Relaxed structures: amorphous SiO2/HfO2 with an oxide layer of 75% Tc and 25% Ti

Each slab has the added oxide between SiO2 below and HfO2 above. Learned potentials melted, quenched and relaxed it. DFT then relaxed only its middle, for up to 12 steps.

A slab (Hf24O121Si24Tc6Ti2), relaxed in r2SCAN:
177
Lattice="10.5 0 0 0 10.5 0 0 0 31" pbc="T T F"
O 4.976 3.59 5.022
O 7.311 4.863 5.073
O 5.118 6.359 5.082
O 6.064 8.851 5.134
O 5.819 0.955 5.223
O 8.697 2.614 5.328
O 8.28 0.032 5.354
O 0.345 1.408 5.4
O 3.318 1.573 5.5
Si 5.746 4.946 5.538
O 3.46 8.271 5.737
Si 4.845 2.131 5.774
O 9.864 5.05 5.831
Si 5.002 7.804 5.812
Si 6.719 10.214 5.759
Si 9.296 1.217 5.904
Si 8.514 4.124 5.886
Si 1.825 1.175 6.078
O 1.703 10.051 6.083
O 1.164 7.209 6.289
Si 2.095 8.552 6.564
Si 0.31 5.913 6.863
O 5.679 4.941 7.171
O 5.481 2.404 7.284
O 1.847 2.175 7.366
O 7.958 3.794 7.382
O 5.318 7.782 7.412
O 6.62 9.999 7.396
O 9.252 0.925 7.533
O 1.253 4.799 7.595
Si 6.4 3.652 7.855
O 9.771 6.56 7.888
O 2.117 8.838 8.162
Si 1.799 3.466 8.344
Si 5.643 9.071 8.345
O 8.858 8.914 8.562
O 4.357 10.012 8.663
Si 8.889 0.031 8.853
O 3.241 3.894 9.023
Si 9.401 7.494 9.128
Si 2.911 9.664 9.317
O 6.534 3.665 9.424
O 0.934 2.857 9.601
O 7.587 0.569 9.711
O 6.099 8.469 9.777
O 10.101 0.159 9.93
O 2.39 0.589 9.91
O 8.276 6.676 9.955
O 0.155 7.696 10.145
O 3.035 8.553 10.474
Si 3.461 4.246 10.622
Si 1.723 1.889 10.678
O 2.913 5.77 10.817
Si 6.446 3.791 11.013
Si 7.263 0.838 11.31
O 4.944 4.317 11.258
O 2.759 2.958 11.363
Si 8.135 6.328 11.532
Si 3.007 7.263 11.475
Si 10.105 0.215 11.556
O 6.667 2.309 11.594
O 7.528 4.829 11.65
Ti 5.837 8.467 11.571
Si 0.172 7.72 11.782
O 0.791 1.281 11.862
O 6.215 10.231 11.88
O 8.682 0.745 12.093
O 9.579 6.598 12.248
O 7.143 7.426 12.193
O 10.332 9.251 12.211
O 1.642 7.372 12.342
O 4.391 7.531 12.263
O 0.177 7.968 14.967
O 8.392 9.527 15.079
O 6.761 1.94 15.204
Tc 9.693 8.916 15.951
O 5.32 10.411 16.176
O 3.734 8.072 16.435
Tc 6.066 1.347 16.598
O 0.175 10.305 16.679
O 7.337 3.665 17.136
O 4.785 2.389 17.221
O 9.146 7.97 17.229
O 2.348 0.713 17.875
O 7.252 0.896 17.875
O 2.451 6.13 17.933
Tc 3.046 7.768 17.911
Si 1.009 10.406 18.092
O 1.646 8.808 18.234
O 7.19 6.121 18.322
O 6.77 8.776 18.264
O 9.62 4.911 18.448
O 1.865 3.331 18.547
Tc 7.739 4.548 18.512
Hf 3.45 2.03 18.863
O 4.211 7.907 19.144
O 0.093 0.188 19.333
O 9.395 3.773 19.334
Tc 6.617 10.064 19.265
O 4.988 0.554 19.36
Ti 2.367 4.77 19.366
O 4.038 3.917 19.509
O 0.074 7.236 19.661
O 6.761 3.942 19.823
O 7.97 10.466 20.473
O 1.184 4.968 20.74
O 3.111 1.706 20.835
O 8.256 8.169 20.82
O 3.492 5.902 21.028
O 5.851 9.244 20.961
O 0.633 2.296 21.118
O 6.022 6.022 21.149
Tc 9.846 7.496 21.127
Hf 9.917 0.702 21.207
O 8.62 2.347 21.26
Hf 5.021 4.245 21.305
O 9.011 5.754 21.305
O 3.246 9.221 21.334
O 5.606 2.262 21.426
Hf 9.972 3.904 21.533
Hf 4.667 7.567 21.542
Hf 4.635 0.446 21.551
O 10.492 9.187 21.565
O 0.863 7.179 22.412
Hf 2.063 2.187 22.607
Hf 2.153 5.578 22.604
Hf 7.415 9.278 22.597
Hf 7.225 2.245 22.698
Hf 7.42 5.892 22.689
Hf 1.819 9.135 22.706
O 0.951 0.484 22.753
O 3.535 3.939 22.849
O 6.181 0.382 22.924
O 6.316 4.149 22.881
O 8.727 0.419 23.036
O 0.945 3.967 23.023
O 6.141 7.655 22.969
O 3.365 7.405 23.136
O 8.734 7.569 23.147
O 3.45 0.606 23.17
O 8.735 4.026 23.169
O 2.316 2.245 24.771
O 7.567 2.241 24.77
O 2.319 5.738 24.766
O 7.566 5.743 24.766
O 2.316 9.254 24.763
O 7.565 9.253 24.762
O 4.842 2.24 24.96
O 10.092 2.243 24.969
O 4.84 5.736 24.967
O 10.089 5.74 24.963
O 4.838 9.239 24.963
O 10.089 9.244 24.959
Hf 8.976 7.493 25.25
Hf 3.723 0.49 25.252
Hf 8.973 0.493 25.254
Hf 3.723 3.986 25.257
Hf 8.975 3.989 25.258
Hf 3.729 7.488 25.253
Hf 1.061 5.74 26.349
Hf 1.06 9.245 26.347
Hf 6.311 9.242 26.349
Hf 1.06 2.241 26.357
Hf 6.307 2.237 26.352
Hf 6.311 5.737 26.351
O 2.349 0.493 26.725
O 7.598 0.489 26.727
O 2.351 3.992 26.729
O 7.599 3.992 26.726
O 2.353 7.494 26.719
O 7.603 7.494 26.719
O 5.156 0.49 26.778
O 10.407 0.49 26.781
O 5.159 3.985 26.782
O 10.411 3.994 26.783
O 5.164 7.488 26.778
O 10.414 7.493 26.772

A slab (Hf24O121Si24Tc6Ti2), relaxed in r2SCAN:
177
Lattice="10.5 0 0 0 10.5 0 0 0 33" pbc="T T F"
O 4.485 0.013 5.473
O 4.401 7.62 5.536
O 4.502 2.638 6.02
O 2.312 8.982 6.113
Si 3.951 9.093 6.072
O 3.802 5.15 6.215
Si 5.057 1.201 6.47
O 6.688 1.162 6.635
O 2.048 3.235 6.848
Si 4.222 6.594 6.816
Si 3.596 3.694 6.864
O 0.42 6.954 7.25
Si 1.615 8.083 7.322
O 8.996 0.065 7.522
O 10.227 4.294 7.473
O 4.698 9.013 7.536
O 5.656 6.439 7.559
O 8.428 6.353 7.749
O 2.917 7.122 7.731
Si 0.862 3.185 7.948
Si 7.608 0.792 7.951
O 4.47 0.941 7.987
Si 9.959 5.845 7.989
O 0.477 1.61 8.131
O 0.916 9.347 8.123
Si 10.395 0.1 8.384
O 4.059 3.789 8.411
Si 6.963 6.134 8.451
O 6.933 4.547 8.742
Si 5.059 10.08 8.684
O 8.03 2.126 8.823
O 6.671 10.283 8.85
O 1.39 3.783 9.374
Si 7.18 3.244 9.649
O 10.188 5.793 9.592
O 6.887 7.131 9.718
O 5.779 2.499 9.935
Si 4.279 3.12 9.882
O 4.359 9.577 9.999
O 10.026 10.406 9.963
Si 0.848 4.957 10.366
O 3.364 1.906 10.518
O 1.964 6.057 10.761
O 4.268 4.32 10.989
O 7.8 3.772 11.052
Si 7.277 7.638 11.204
O 0.795 8.399 11.173
O 8.615 8.549 11.225
Si 10.004 9.383 11.224
Si 4.543 9.125 11.536
O 0.236 4.23 11.654
Si 1.92 7.372 11.723
O 3.383 8.044 11.809
O 6.012 8.492 11.786
Si 3.424 1.368 12.072
O 7.54 6.3 12.07
O 4.296 0.018 12.332
Si 7.504 4.711 12.364
O 1.922 1.053 12.578
Si 4.478 4.093 12.595
O 10.113 10.264 12.583
O 4.12 2.545 12.936
O 6.034 4.375 12.974
Si 10.254 3.872 13.154
O 1.526 6.86 13.204
Si 0.508 0.875 13.329
O 10.224 2.276 13.371
O 8.736 4.41 13.383
O 3.43 5.026 13.375
O 0.854 4.516 14.149
Si 2.071 5.596 14.063
O 0.713 0.37 14.884
O 4.082 9.074 15.069
O 5.877 0.636 15.159
O 3.176 1.188 15.546
O 2.458 6.046 15.541
O 10.244 7.478 15.695
Tc 4.444 0.046 15.795
O 7.663 7.366 16.48
Tc 1.066 0.758 16.658
O 1.071 2.475 16.662
Tc 9.236 7.074 16.962
O 2.014 9.783 17.143
Ti 3.084 5.966 17.215
O 10.091 0.397 17.359
O 9.47 5.373 17.382
O 4.772 6.643 17.359
O 4.636 10.36 17.572
O 5.422 2.386 17.831
O 3.059 4.28 17.825
O 8.176 2.874 17.922
O 1.77 6.749 18.233
O 7.158 0.125 18.368
O 9.569 8.095 18.377
O 2.104 1.272 18.466
Tc 5.91 1.241 18.945
Tc 8.73 4.092 18.905
Hf 2.001 3.18 19.018
O 0.041 3.737 18.954
O 7.473 5.224 18.957
Ti 5.32 7.233 18.995
Hf 2.924 9.982 19.085
O 4.004 8.383 19.292
O 6.965 7.945 19.459
Hf 8.26 9.388 19.692
O 1.219 9.097 19.845
O 4.582 0.63 19.918
O 4.703 5.877 20.011
Hf 1.005 7.071 19.959
O 6.769 2.061 20.18
O 9.408 0.561 20.295
O 1.682 4.917 20.389
O 9.818 5.908 20.474
O 3.417 3.129 20.584
O 8.693 3.465 20.631
O 1.031 2.136 21.006
O 9.607 8.488 21.057
Hf 3.503 5.123 21.275
O 7.274 10.106 21.303
O 2.598 10.486 21.271
O 2.461 7.021 21.424
Hf 0.114 4.013 21.474
Hf 0.451 10.309 21.478
O 5.54 4.256 21.693
Hf 8.285 1.472 21.796
O 4.928 8.694 21.879
Hf 2.837 1.864 22.109
O 7.064 6.33 22.149
Hf 8.988 6.931 22.073
Hf 3.107 8.676 22.529
O 9.569 2.792 22.84
O 9.493 0.172 22.948
O 6.578 1.53 22.88
O 1.772 3.702 22.947
O 10.187 5.495 22.89
Hf 6.041 9.908 22.929
O 1.01 8.957 22.952
Tc 6.062 5.194 23.056
O 4.196 5.469 23.252
O 1.552 1.039 23.52
O 4.127 2.659 23.521
O 7.024 3.961 23.703
O 3.995 10.479 23.677
O 7.017 8.492 23.799
O 9.366 7.565 23.979
O 3.479 7.815 24.224
Hf 0.241 2.345 24.405
Hf 3.04 4.09 24.648
Hf 5.771 2.217 24.723
Hf 10.358 9.393 24.691
O 6.216 6.157 24.754
Hf 10.481 5.936 24.893
O 6.521 0.312 24.971
O 1.976 5.682 25.116
Hf 2.88 0.591 25.351
O 10.069 4.016 25.397
Hf 7.742 7.634 25.432
O 10.028 0.848 25.494
O 2.127 2.519 25.523
O 4.761 4.143 25.625
O 7.549 2.723 25.689
O 1.594 9.646 25.655
O 0.508 7.557 25.902
Hf 2.599 7.715 25.906
O 8.684 9.314 26.05
O 8.805 6.056 26.139
O 4.596 1.334 26.175
Hf 8.318 0.972 26.609
Hf 5.403 5.856 26.648
O 3.716 9.448 26.607
Hf 5.635 9.899 26.588
Hf 8.442 4.099 26.823
O 6.201 7.927 26.759
O 3.649 6.588 27.15
O 6.788 4.858 27.622
O 9.04 2.443 27.728
O 6.875 0.28 27.779

A slab (Hf24O121Si24Tc6Ti2), relaxed in r2SCAN:
177
Lattice="10.5 0 0 0 10.5 0 0 0 32" pbc="T T F"
O 0.985 2.749 5.447
O 1.237 5.369 5.574
O 4.037 5.784 5.645
O 2.121 0.061 5.821
O 10.129 0.573 5.822
O 2.299 7.861 5.799
O 9.185 4.072 6.03
Si 0.334 4.105 6.144
O 6.572 4.59 6.133
Si 2.515 6.272 6.122
O 8.583 8.67 6.126
Si 1.067 1.28 6.156
O 7.373 2.01 6.209
O 6.233 7.219 6.193
Si 5.492 5.781 6.459
Si 7.741 3.559 6.661
Si 1.964 9.177 6.696
Si 9.562 9.841 6.734
O 6.373 9.893 6.666
Si 7.108 8.425 6.825
Si 7.122 0.737 7.224
O 0.416 9.106 7.246
O 1.441 1.63 7.725
O 0.587 4.054 7.745
O 2.531 6.176 7.739
O 8.574 0.166 7.751
O 5.068 5.57 8.019
O 2.905 9.26 8.022
O 7.752 3.458 8.316
O 3.155 3.699 8.29
O 7.347 8.009 8.385
O 6.284 1.317 8.481
Si 1.657 3.068 8.461
Si 3.575 5.255 8.574
Si 6.85 2.588 9.372
Si 2.58 9.515 9.582
Si 6.963 7.873 9.947
O 1.391 3.008 10.042
O 5.841 3.696 9.989
O 3.853 5.483 10.144
O 1.219 10.277 10.05
O 5.924 9.063 10.245
O 3.747 10.421 10.254
O 6.396 6.389 10.356
O 2.596 8.072 10.35
O 7.6 1.838 10.623
Si 5.389 5.128 10.634
O 8.259 8.269 10.82
Si 4.915 9.851 11.218
Si 1.772 2.923 11.607
Si 0.977 10.441 11.67
O 10.102 6.214 11.788
O 5.53 0.706 11.877
O 3.369 3.087 11.91
Si 7.072 1.213 12.046
Si 2.795 8.156 11.975
O 10.055 9.802 12.016
O 1.169 1.497 12.105
O 5.238 4.87 12.224
O 4.336 8.668 12.228
Si 8.663 9.041 12.185
O 1.168 4.203 12.399
O 1.967 9.454 12.498
O 2.247 6.741 12.566
O 7.725 10.317 12.554
Si 0.935 5.776 12.684
O 7.288 2.455 13.081
Si 9.214 6.313 13.196
O 8.626 7.834 13.319
Tc 4.334 3.672 13.434
O 8.132 5.11 13.416
O 4.387 2.123 14.049
Si 7.432 3.767 14.059
O 0.092 6.01 14.095
O 3.159 4.481 14.272
O 5.89 4.122 14.465
O 2.227 0.819 14.875
O 8.187 3.319 15.411
O 0.315 9.568 16.211
Tc 2.85 0.262 16.326
O 2.951 9.085 16.299
O 4.426 0.842 16.521
O 3.702 3.498 16.709
O 5.368 5.688 16.781
O 6.17 9.298 16.763
O 10.074 4.339 16.921
O 2.053 5.866 17.031
O 10.082 7.017 17.026
O 6.377 3.079 17.328
Ti 8.339 3.334 17.272
Tc 5.024 4.2 17.465
Tc 10.384 8.615 17.521
O 1.895 0.9 17.762
O 8.951 1.72 17.866
Tc 0.909 4.949 17.874
O 8.94 9.329 18.211
O 1.729 3.481 18.419
Tc 6.091 8.972 18.389
O 6.692 7.419 18.547
O 1.124 8.679 18.69
O 8.107 4.261 18.831
O 4.399 9.191 18.887
Ti 8.657 0.613 19.238
O 4.627 4.421 19.159
O 6.902 10.343 19.248
O 0.47 5.697 19.378
Hf 1.438 1.657 19.531
O 10.393 0.29 19.923
O 10.445 2.785 20.545
O 2.574 0.27 20.58
O 8.196 1.739 20.622
O 2.598 2.813 20.838
Hf 7.862 3.986 20.768
O 9.918 8.099 20.823
O 2.64 8.16 20.936
O 5.919 8.393 20.85
O 6.034 2.908 20.997
O 2.715 5.328 21.015
Hf 4.241 9.391 21.029
Hf 0.932 9.299 21.062
O 6.48 5.411 21.246
Hf 4.549 4.325 21.315
Hf 0.931 4.391 21.339
O 9.375 5.164 21.507
O 4.648 0.549 22.171
Hf 9.66 1.613 22.348
Hf 6.12 7.108 22.34
O 0.862 0.473 22.415
Hf 6.511 1.531 22.428
Hf 2.752 1.593 22.429
Hf 9.732 6.975 22.403
Hf 2.697 6.818 22.469
O 8.094 0.4 22.721
O 4.486 5.818 22.698
O 8.026 3.055 22.817
O 0.957 5.797 22.777
O 0.975 3.03 22.9
O 4.233 3.052 22.894
O 7.931 7.771 22.878
O 0.95 8.297 22.889
O 4.356 8.338 22.862
O 2.685 1.848 24.531
O 6.194 1.851 24.529
O 9.695 1.851 24.525
O 2.683 7.1 24.533
O 6.192 7.105 24.529
O 9.689 7.104 24.535
O 2.687 4.372 24.731
O 6.19 4.376 24.721
O 9.688 4.378 24.723
O 2.697 9.625 24.728
O 6.197 9.628 24.72
O 9.7 9.626 24.728
Hf 0.936 3.258 25.014
Hf 4.44 3.26 25.017
Hf 7.942 3.26 25.01
Hf 0.946 8.508 25.021
Hf 4.446 8.511 25.015
Hf 7.946 8.511 25.015
Hf 2.698 0.594 26.117
Hf 6.199 0.593 26.111
Hf 9.699 0.596 26.112
Hf 2.688 5.843 26.116
Hf 6.191 5.845 26.11
Hf 9.689 5.844 26.116
O 0.941 1.883 26.486
O 4.443 1.885 26.485
O 7.95 1.885 26.48
O 0.934 4.692 26.543
O 4.442 4.696 26.541
O 7.938 4.694 26.539
O 0.94 7.133 26.493
O 4.439 7.135 26.483
O 7.937 7.137 26.488
O 0.951 9.941 26.549
O 4.453 9.944 26.543
O 7.946 9.944 26.541

A slab (Hf24O121Si24Tc6Ti2), relaxed in r2SCAN:
177
Lattice="10.5 0 0 0 10.5 0 0 0 31" pbc="T T F"
O 5.09 1.649 5.02
O 2.459 2.173 5.036
O 3.092 10.142 5.003
O 7.808 2.2 5.285
O 2.63 7.328 5.31
Si 3.602 1.123 5.506
O 6.095 4.151 5.547
O 10.441 2.784 5.6
Si 6.279 2.517 5.737
O 2.141 4.635 5.694
O 9.418 0.23 5.764
O 0.182 6.115 5.756
Si 1.507 3.139 5.933
Si 3.26 8.761 5.853
Si 9.194 1.832 6.062
Si 1.749 6.162 6.086
O 4.846 8.746 6.077
O 8.343 5.433 6.193
O 9.32 8.074 6.32
Si 6.777 5.261 6.537
O 6.265 6.781 6.493
O 7.219 9.412 6.615
Si 9.443 6.507 6.692
Si 8.832 9.543 6.716
Si 6.088 8.315 6.983
O 3.617 1.126 7.137
O 6.202 2.205 7.336
O 2.619 8.9 7.331
O 1.699 2.822 7.528
O 8.988 1.961 7.687
O 1.749 6.509 7.694
O 6.53 4.688 8.037
Si 3.077 2.262 8.164
O 9.324 9.931 8.215
O 4.138 3.494 8.264
O 9.465 6.393 8.323
Si 5.746 3.326 8.414
Si 2.61 7.685 8.405
O 5.972 8.357 8.616
O 3.969 6.852 8.719
Si 9.189 0.894 8.893
O 2.958 1.589 9.62
O 1.972 8.447 9.635
Si 5.178 7.401 9.662
O 0.021 1.223 9.754
O 7.96 0.825 9.945
O 6.087 2.881 9.905
Si 9.327 6.603 9.936
O 5.963 6.112 10.187
O 8.521 7.94 10.424
O 8.46 5.386 10.628
O 0.265 6.862 10.694
Si 1.135 8.213 10.979
O 4.705 8.218 10.973
Si 3.123 1.417 11.216
Si 0.271 0.735 11.287
Si 6.991 5.643 11.338
O 0.382 9.607 11.292
Si 5.825 2.854 11.493
Si 7.901 0.68 11.561
O 3.61 10.43 11.592
O 1.602 1.499 11.83
O 4.242 2.493 11.755
O 6.346 4.314 12.038
Si 8.128 8.181 12.004
O 7.49 9.671 12.004
O 9.4 1.043 12.123
O 6.771 1.692 12.113
O 2.295 8.045 12.102
Si 3.719 8.891 12.06
O 7.145 6.911 12.365
O 9.331 8.105 13.095
O 4.146 8.837 13.617
O 0.605 2.93 14.354
O 5.481 2.62 14.465
O 6.591 9.722 14.484
Ti 10.084 8.213 14.777
O 1.227 9.007 14.789
Ti 2.929 8.393 14.933
O 2.698 6.661 14.999
O 3.839 4.507 15.721
O 10.072 6.732 15.694
O 2.829 2.089 15.819
Tc 5.247 3.546 15.819
O 8.932 9.32 15.766
Tc 1.232 2.743 15.913
O 6.528 4.704 15.921
Tc 7.278 9.985 15.926
O 7.634 1.126 16.032
O 6.76 8.067 16.641
O 0.227 1.676 16.737
O 1.201 4.397 16.723
O 3.585 8.335 16.722
Hf 3.097 6.183 16.885
O 5.72 10.302 17.039
O 5.282 2.674 17.333
O 8.664 4.629 17.335
Hf 10.383 5.875 17.552
O 5.025 6.377 17.565
Hf 7.093 6.005 17.651
O 1.585 6.767 17.913
Hf 5.232 8.488 17.876
O 8.795 7.151 18.102
O 7.985 9.777 18.34
O 3.4 0.851 18.631
O 3.022 4.606 18.723
Hf 5.628 1.2 18.791
Hf 8.749 3.604 19.131
O 7.357 2.038 19.328
O 6.961 4.958 19.323
O 6.656 7.501 19.255
Tc 8.306 8.485 19.409
O 1.006 10.433 19.436
O 10.207 2.413 19.535
O 10.107 5.231 19.507
O 5.32 9.733 19.569
O 9.994 8.548 19.835
Tc 2.396 0.645 20.03
Tc 3.145 5.272 20.321
O 4.569 6.287 20.315
O 5.096 2.038 20.419
O 2.021 2.168 20.681
O 1.792 6.267 20.676
O 7.789 9.22 20.941
Hf 6.578 5.936 21.132
O 8.413 6.651 21.119
O 8.569 3.597 21.193
O 3.21 10.034 21.156
Hf 6.88 2.328 21.437
Hf 10.275 2.385 21.511
O 3.39 4.118 21.481
Hf 10.266 5.969 21.484
Hf 5.168 9.481 21.619
O 8.707 0.985 21.658
Hf 9.778 9.671 21.761
O 0.683 0.524 22.061
O 0.553 4.208 22.095
O 6.214 4.201 22.053
O 5.897 7.697 22.059
O 0.318 7.825 22.126
O 6.121 0.551 22.179
O 9.902 2.441 23.749
O 9.897 5.936 23.749
O 4.651 2.436 23.761
O 4.647 5.931 23.763
O 4.648 9.427 23.762
O 9.899 9.438 23.751
O 1.931 2.435 23.945
O 1.927 5.94 23.947
O 1.928 9.438 23.947
O 7.179 2.434 23.954
O 7.173 5.931 23.962
O 7.177 9.433 23.957
Hf 0.813 0.688 24.231
Hf 6.065 0.683 24.244
Hf 0.813 4.187 24.228
Hf 6.062 4.181 24.249
Hf 0.812 7.688 24.23
Hf 6.062 7.682 24.249
Hf 3.397 2.434 25.341
Hf 8.654 2.434 25.34
Hf 3.395 5.935 25.343
Hf 8.654 5.932 25.341
Hf 3.396 9.434 25.343
Hf 8.652 9.434 25.341
O 4.692 0.683 25.712
O 9.947 0.689 25.706
O 4.692 4.181 25.721
O 9.949 4.187 25.706
O 4.693 7.679 25.721
O 9.948 7.685 25.707
O 2.249 0.686 25.765
O 7.506 0.685 25.771
O 2.25 4.186 25.758
O 7.507 4.181 25.774
O 2.25 7.688 25.762
O 7.508 7.685 25.771

A slab (Hf24O121Si24Tc6Ti2), relaxed in r2SCAN:
177
Lattice="10.5 0 0 0 10.5 0 0 0 32" pbc="T T F"
O 4.387 8.602 5.424
O 2.157 7.042 5.564
O 7.006 9.18 5.589
O 1.742 9.541 5.642
O 4.971 0.527 5.834
O 9.665 8.575 5.851
Si 2.89 8.423 6
Si 5.517 9.542 6.141
O 10.315 5.756 6.244
O 5.868 2.868 6.279
O 2.182 4.626 6.304
O 7.888 6.806 6.348
O 10.125 0.453 6.372
O 8.047 4.34 6.448
Si 8.16 8.385 6.423
Si 1.388 6 6.541
Si 0.329 9.527 6.462
O 3.144 2.26 6.587
Si 4.702 1.822 6.745
O 0.4 2.81 6.762
Si 8.85 5.644 6.912
Si 1.938 3.24 7.066
Si 7.188 3.207 7.17
Si 9.874 1.693 7.343
O 8.286 2.009 7.326
O 3.113 8.473 7.617
O 5.635 9.435 7.754
O 8.072 8.752 8.017
O 0.643 9.047 7.999
O 1.496 6.551 8.073
O 4.987 1.571 8.338
O 8.966 5.626 8.536
Si 1.843 8.073 8.541
O 6.578 3.609 8.64
O 1.97 3.516 8.651
O 10.328 1.296 8.828
Si 6.776 9.222 8.881
Si 5.5 2.679 9.428
O 7.306 0.018 9.706
O 4.17 3.375 9.986
O 6.056 8.272 9.997
Si 2.591 3.076 10.065
Si 9.267 5.753 10.101
O 2.18 8.233 10.094
Si 0.459 1.133 10.286
O 2.048 1.541 10.3
O 0.362 5.856 10.392
O 8.553 7.068 10.732
O 6.202 2.111 10.751
O 0.098 10.154 10.854
O 8.771 4.504 11.037
Si 6.824 0.685 11.108
O 2.079 4.01 11.248
O 10.212 2.158 11.299
Si 5.646 8.605 11.545
Si 1.25 5.313 11.644
Si 2.538 8.013 11.666
O 5.728 10.209 11.77
O 4.124 8.212 11.901
O 2.235 6.493 12.101
O 8.017 0.889 12.156
Si 8.291 7.364 12.318
Si 0.075 9.603 12.394
O 6.773 7.907 12.492
Si 9.337 1.699 12.582
Si 9.168 4.584 12.634
O 1.576 8.985 12.569
O 9.426 8.492 12.705
O 0.247 4.9 12.839
O 8.422 5.952 13.152
O 10.25 0.485 13.303
O 8.922 3.106 13.309
O 2.113 1.72 14.186
O 3.733 4.576 14.339
O 1.292 9.821 15.289
Tc 1.271 0.993 15.443
O 7.213 7.274 15.664
O 10.213 1.716 15.902
Tc 3.195 4.647 15.928
O 1.605 4.06 16.025
O 7.33 9.946 16.06
O 3.243 6.358 16.528
Tc 7.028 8.473 16.823
O 6.938 2.296 16.916
O 4.183 3.689 16.908
O 10.117 6.473 16.92
O 2.018 1.389 16.995
O 5.333 8.426 17.436
O 7.722 5.331 17.676
O 4.561 0.891 17.871
Hf 0.096 1.841 18.031
O 10.081 3.941 18.101
Tc 9.331 5.537 18.089
Hf 3.532 7.611 18.058
O 8.185 8.191 18.067
O 2.535 9.365 18.122
O 10.352 10.431 18.095
Tc 6.176 1.524 18.198
O 7.119 0.24 18.749
O 1.713 7.12 19.084
Hf 0.612 8.905 19.083
Hf 3.082 0.447 19.326
O 1.481 1.908 19.464
O 5.953 2.61 19.527
O 9.085 1.96 19.554
O 9.455 6.346 19.649
O 4.313 6.774 19.6
O 1.589 9.895 20.469
O 4.229 9.899 20.519
O 3.755 2.061 20.674
O 9.888 8.95 20.67
O 2.629 4.657 20.752
O 6.976 6.316 20.814
Ti 2.325 6.425 20.776
O 7.588 3.775 20.864
O 10.378 3.597 21.017
O 6.928 8.828 21.07
Tc 8.812 2.55 21.183
Hf 1.968 2.823 21.296
Hf 5.289 7.492 21.271
Hf 8.532 7.572 21.27
Ti 5.407 2.188 21.549
O 7.236 1.393 21.571
O 0.744 6.459 21.701
O 3.268 7.71 21.715
O 9.625 1.29 22.166
Hf 0.235 10.048 22.317
O 1.903 0.928 22.353
Hf 3.355 9.823 22.429
Hf 6.91 5.08 22.523
O 5.046 0.814 22.647
Hf 6.844 10.127 22.595
Hf 10.405 4.943 22.655
O 5.371 6.223 22.748
O 8.707 6.197 22.718
O 5.522 3.491 22.753
O 8.712 9.07 22.925
O 8.721 3.601 22.984
O 1.481 3.682 23.036
O 5.229 8.886 22.98
O 1.617 8.913 23.075
O 3.451 4.816 24.668
O 6.953 4.812 24.667
O 10.45 4.815 24.666
O 3.458 10.061 24.663
O 6.952 10.065 24.665
O 10.459 10.066 24.662
O 3.454 2.288 24.853
O 6.949 2.287 24.858
O 10.451 2.29 24.86
O 3.452 7.536 24.863
O 6.956 7.534 24.855
O 10.448 7.539 24.861
Hf 1.702 3.405 25.146
Hf 5.201 3.407 25.148
Hf 8.7 3.405 25.148
Hf 1.701 8.652 25.146
Hf 5.205 8.653 25.147
Hf 8.701 8.655 25.146
Hf 3.454 0.817 26.244
Hf 6.951 0.819 26.249
Hf 10.453 0.817 26.246
Hf 3.449 6.067 26.253
Hf 6.952 6.069 26.25
Hf 10.447 6.067 26.252
O 1.699 4.771 26.622
O 5.199 4.775 26.623
O 8.7 4.775 26.622
O 1.706 10.021 26.617
O 5.205 10.024 26.619
O 8.706 10.028 26.614
O 1.706 1.963 26.67
O 5.199 1.968 26.676
O 8.7 1.968 26.675
O 1.696 7.213 26.676
O 5.205 7.216 26.674
O 8.698 7.219 26.681
